Relaxed surfaces of FeCoSn2 (P2/m)

Miller indices refer to the conventional cell with roughly a = 5.1 Å, b = 4.3 Å, c = 9.2 Å, beta = 90.1°. A slab's termination, or an adsorbate's site, needn't be the most stable one. Unless it was free, the lattice is the bulk crystal's, which may come from another functional.

A (010) slab (12 Co, 12 Fe and 24 Sn atoms, net moment 5.2 μB), relaxed in PBEsol with the first 24 atoms held:
48
Lattice="5.1088 0 0 -0.0411 9.2258 0 0 0 29.217" pbc="T T F"
Sn 3.83 0.814 11.408
Sn 3.811 3.818 11.408
Sn 1.257 5.407 11.408
Sn 1.238 8.412 11.408
Fe 0 0 13.542
Fe 2.554 0 13.542
Sn 1.305 2.307 13.542
Co 3.869 2.318 13.542
Fe -0.021 4.613 13.542
Co 2.534 4.613 13.542
Co 1.198 6.908 13.542
Sn 3.763 6.919 13.542
Sn 3.83 0.814 15.675
Sn 3.811 3.818 15.675
Sn 1.257 5.407 15.675
Sn 1.238 8.412 15.675
Fe 0 0 17.809
Fe 2.554 0 17.809
Sn 1.305 2.307 17.809
Co 3.869 2.318 17.809
Fe -0.021 4.613 17.809
Co 2.534 4.613 17.809
Co 1.198 6.908 17.809
Sn 3.763 6.919 17.809
Sn 3.829 0.806 7.08
Sn 3.8 3.811 7.089
Sn 1.267 5.415 7.089
Sn 1.239 8.419 7.08
Sn 1.311 2.305 9.221
Sn 3.756 6.921 9.221
Fe 0 0 9.271
Fe 2.554 0 9.272
Co 3.877 2.318 9.309
Fe -0.021 4.613 9.27
Co 2.534 4.613 9.285
Co 1.191 6.908 9.309
Sn 3.833 0.796 19.939
Sn 3.812 3.806 19.947
Sn 1.255 5.42 19.947
Sn 1.235 8.43 19.939
Co 3.866 2.272 22.01
Co 2.534 4.613 22.024
Co 1.202 6.954 22.01
Fe 0 0 22.123
Fe 2.554 0 22.119
Fe -0.021 4.613 22.115
Sn 1.321 2.346 22.48
Sn 3.747 6.88 22.48

A (010) slab (12 Co, 12 Fe and 24 Sn atoms, net moment 0.9 μB), relaxed in PBEsol with the first 28 atoms held:
48
Lattice="5.1088 0 0 -0.0411 9.2258 0 0 0 31.3509" pbc="T T F"
Sn 3.83 0.814 11.408
Sn 3.811 3.818 11.408
Sn 1.257 5.407 11.408
Sn 1.238 8.412 11.408
Fe 0 0 13.542
Fe 2.554 0 13.542
Sn 1.305 2.307 13.542
Co 3.869 2.318 13.542
Fe -0.021 4.613 13.542
Co 2.534 4.613 13.542
Co 1.198 6.908 13.542
Sn 3.763 6.919 13.542
Sn 3.83 0.814 15.675
Sn 3.811 3.818 15.675
Sn 1.257 5.407 15.675
Sn 1.238 8.412 15.675
Fe 0 0 17.809
Fe 2.554 0 17.809
Sn 1.305 2.307 17.809
Co 3.869 2.318 17.809
Fe -0.021 4.613 17.809
Co 2.534 4.613 17.809
Co 1.198 6.908 17.809
Sn 3.763 6.919 17.809
Sn 3.83 0.814 19.943
Sn 3.811 3.818 19.943
Sn 1.257 5.407 19.943
Sn 1.238 8.412 19.943
Sn 3.793 3.683 7.125
Sn 1.274 5.543 7.125
Sn 1.322 2.315 9.009
Sn 3.746 6.911 9.009
Fe 0 0 9.218
Fe 2.554 0 9.231
Co 3.885 2.25 9.307
Fe -0.021 4.613 9.273
Co 2.534 4.613 9.289
Co 1.183 6.976 9.307
Co 3.92 2.331 22.043
Co 2.534 4.613 21.992
Co 1.148 6.895 22.043
Fe 0 0 22.085
Fe 2.554 0 22.087
Fe -0.021 4.613 22.133
Sn 1.358 2.347 22.313
Sn 3.71 6.879 22.313
Sn 3.835 0.923 24.241
Sn 1.233 8.303 24.241

A (001) slab (12 Co, 12 Fe and 24 Sn atoms, net moment 0.5 μB), relaxed in PBEsol with the first 28 atoms held:
48
Lattice="5.1088 0 0 0 8.5354 0 0 0 32.7423" pbc="T T F"
Co 1.281 0 11.776
Sn 3.845 0 11.765
Co 1.281 4.268 11.776
Sn 3.845 4.268 11.765
Sn 1.339 2.134 13.276
Sn 1.339 6.402 13.276
Fe 0.062 0 14.071
Co 2.616 0 14.071
Fe 0.062 4.268 14.071
Co 2.616 4.268 14.071
Sn 3.893 2.134 14.865
Sn 3.893 6.402 14.865
Sn 1.387 0 16.377
Co 3.951 0 16.366
Sn 1.387 4.268 16.377
Co 3.951 4.268 16.366
Sn 3.912 2.134 17.87
Sn 3.912 6.402 17.87
Fe 0.082 0 18.684
Fe 2.637 0 18.684
Fe 0.082 4.268 18.684
Fe 2.637 4.268 18.684
Sn 1.361 2.134 19.498
Sn 1.361 6.402 19.498
Co 1.322 0 21.002
Sn 3.886 0 20.991
Co 1.322 4.268 21.002
Sn 3.886 4.268 20.991
Sn 1.307 4.268 7.107
Co 3.863 4.268 7.506
Sn 3.868 1.972 8.439
Sn 3.868 6.564 8.439
Fe 0.039 0 9.536
Fe 2.592 0 9.524
Fe 0.011 4.268 9.467
Fe 2.61 4.268 9.461
Sn 1.315 2.134 10.199
Sn 1.315 6.401 10.199
Sn 1.424 2.142 22.584
Sn 1.424 6.394 22.584
Co 2.706 0 23.25
Co 2.743 4.268 23.201
Fe 0.099 0 23.3
Fe 0.092 4.268 23.266
Sn 3.927 2.259 24.344
Sn 3.927 6.276 24.344
Co 4.144 0 25.324
Sn 1.574 0 25.59

A (100) slab (18 Co, 18 Fe and 36 Sn atoms), relaxed in PBEsol:
72
Lattice="8.5354 0 0 0 9.2258 0 0 0 29.6064" pbc="T T F"
Fe 4.268 0.121 7.395
Fe 4.268 4.353 7.452
Sn 1.948 0.691 8.114
Sn 6.587 0.691 8.114
Sn 1.92 3.812 8.169
Sn 6.616 3.812 8.169
Sn 4.268 6.844 8.299
Co 4.268 2.224 8.377
Sn 0 6.895 8.537
Co 0 2.216 8.638
Fe 4.268 9.204 9.642
Fe 0 0.035 9.741
Co 4.268 4.516 9.714
Co 0 4.619 9.725
Sn 4.268 2.266 10.912
Sn 2.143 5.402 10.87
Sn 6.393 5.402 10.87
Co 4.268 6.911 10.881
Sn 2.142 8.423 10.92
Sn 6.393 8.423 10.92
Sn 0 2.351 11.063
Co 0 6.917 11.076
Fe 4.268 4.607 12.207
Fe 0 -0.001 12.253
Fe 0 4.69 12.258
Fe 4.268 9.216 12.253
Sn 2.134 0.834 13.509
Sn 6.401 0.834 13.509
Co 4.268 2.341 13.452
Sn 2.133 3.861 13.513
Sn 6.403 3.861 13.513
Sn 4.268 6.91 13.484
Co 0 2.342 13.564
Sn 0 6.961 13.607
Fe 4.268 0.001 14.766
Fe 0 0.067 14.841
Co 4.268 4.637 14.794
Co 0 4.656 14.813
Sn 4.268 2.333 16
Co 4.268 6.951 16.042
Sn 0 2.384 16.123
Sn 2.135 5.432 16.094
Sn 6.401 5.432 16.094
Sn 2.133 8.46 16.098
Sn 6.402 8.46 16.098
Co 0 6.952 16.155
Fe 4.268 4.604 17.349
Fe 0 0.078 17.354
Fe 4.268 0.068 17.354
Fe 0 4.686 17.399
Co 4.268 2.377 18.531
Sn 4.268 6.942 18.543
Sn 2.126 0.871 18.687
Sn 6.41 0.871 18.687
Co 0 2.383 18.726
Sn 2.125 3.891 18.737
Sn 6.41 3.891 18.737
Sn 0 7.027 18.695
Fe 4.268 0.032 19.866
Co 4.268 4.675 19.882
Co 0 4.777 19.893
Fe 0 0.09 19.965
Co 4.268 7.078 20.969
Sn 4.268 2.398 21.07
Co 0 7.069 21.229
Sn 0 2.45 21.308
Sn 2.348 5.481 21.438
Sn 6.188 5.481 21.438
Sn 2.319 8.603 21.493
Sn 6.216 8.603 21.493
Fe 0 4.941 22.155
Fe 0 9.173 22.211

A (010) slab (24 Co, 24 Fe and 48 Sn atoms), relaxed in PBEsol:
96
Lattice="10.2177 0 0 5.0678 9.2258 0 0 0 31.3509" pbc="T T F"
Sn 3.702 0.773 7.061
Sn 3.904 3.86 7.116
Sn 11.382 5.366 7.116
Sn 11.584 8.453 7.061
Sn 1.322 2.307 9.021
Sn 6.464 2.366 9.004
Sn 8.822 6.86 9.004
Sn 13.963 6.918 9.021
Fe 0 0 9.238
Fe 5.109 0 9.216
Fe 7.7 0.062 9.232
Fe 10.105 4.533 9.222
Fe 5.181 4.693 9.222
Fe 7.585 9.164 9.232
Co 3.915 2.287 9.282
Co 2.534 4.613 9.257
Co 11.371 6.939 9.282
Co 8.995 2.28 9.377
Co 7.643 4.613 9.378
Co 6.291 6.946 9.377
Sn 3.831 0.816 11.386
Sn 8.94 0.787 11.432
Sn 3.82 3.822 11.355
Sn 8.918 3.802 11.443
Sn 6.367 5.423 11.443
Sn 11.465 5.404 11.355
Sn 6.345 8.439 11.432
Sn 11.455 8.41 11.386
Fe 2.562 0.006 13.54
Fe 5.109 0 13.529
Sn 1.309 2.309 13.532
Co 3.87 2.328 13.533
Sn 6.416 2.307 13.531
Co 2.534 4.613 13.522
Fe 5.073 4.608 13.533
Fe 10.213 4.618 13.533
Sn 8.87 6.919 13.531
Co 11.415 6.897 13.533
Sn 13.977 6.916 13.532
Fe 12.724 9.219 13.54
Fe 0 0 13.551
Co 8.98 2.312 13.564
Co 7.643 4.613 13.559
Co 6.305 6.913 13.564
Sn 3.831 0.81 15.663
Sn 8.94 0.81 15.69
Sn 3.815 3.817 15.671
Sn 8.924 3.817 15.682
Sn 6.362 5.409 15.682
Sn 11.471 5.409 15.671
Sn 6.346 8.416 15.69
Sn 11.455 8.416 15.663
Fe 0 0 17.824
Fe 5.109 0 17.802
Fe 7.67 0.006 17.813
Sn 1.307 2.307 17.822
Co 3.872 2.312 17.79
Sn 6.418 2.309 17.822
Co 8.979 2.328 17.82
Co 2.534 4.613 17.795
Fe 5.104 4.618 17.821
Co 7.643 4.613 17.831
Fe 10.182 4.608 17.821
Co 6.306 6.897 17.82
Sn 8.868 6.916 17.822
Co 11.414 6.913 17.79
Sn 13.978 6.919 17.822
Fe 7.615 9.22 17.813
Sn 3.831 0.787 19.921
Sn 3.81 3.802 19.91
Sn 11.476 5.423 19.91
Sn 11.454 8.439 19.921
Sn 8.94 0.816 19.967
Sn 8.929 3.822 19.998
Sn 6.357 5.404 19.998
Sn 6.346 8.41 19.967
Co 3.886 2.28 21.976
Co 2.534 4.613 21.975
Co 11.4 6.946 21.976
Fe 0 0 22.137
Fe 5.109 0 22.115
Fe 2.592 0.062 22.121
Co 9.023 2.287 22.071
Fe 4.996 4.533 22.131
Co 7.643 4.613 22.096
Fe 10.29 4.693 22.131
Co 6.262 6.939 22.071
Fe 12.694 9.164 22.121
Sn 6.431 2.307 22.332
Sn 1.355 2.366 22.349
Sn 8.855 6.918 22.332
Sn 13.931 6.86 22.349
Sn 9.012 3.86 24.237
Sn 6.273 5.366 24.237
Sn 8.811 0.773 24.291
Sn 6.474 8.453 24.291
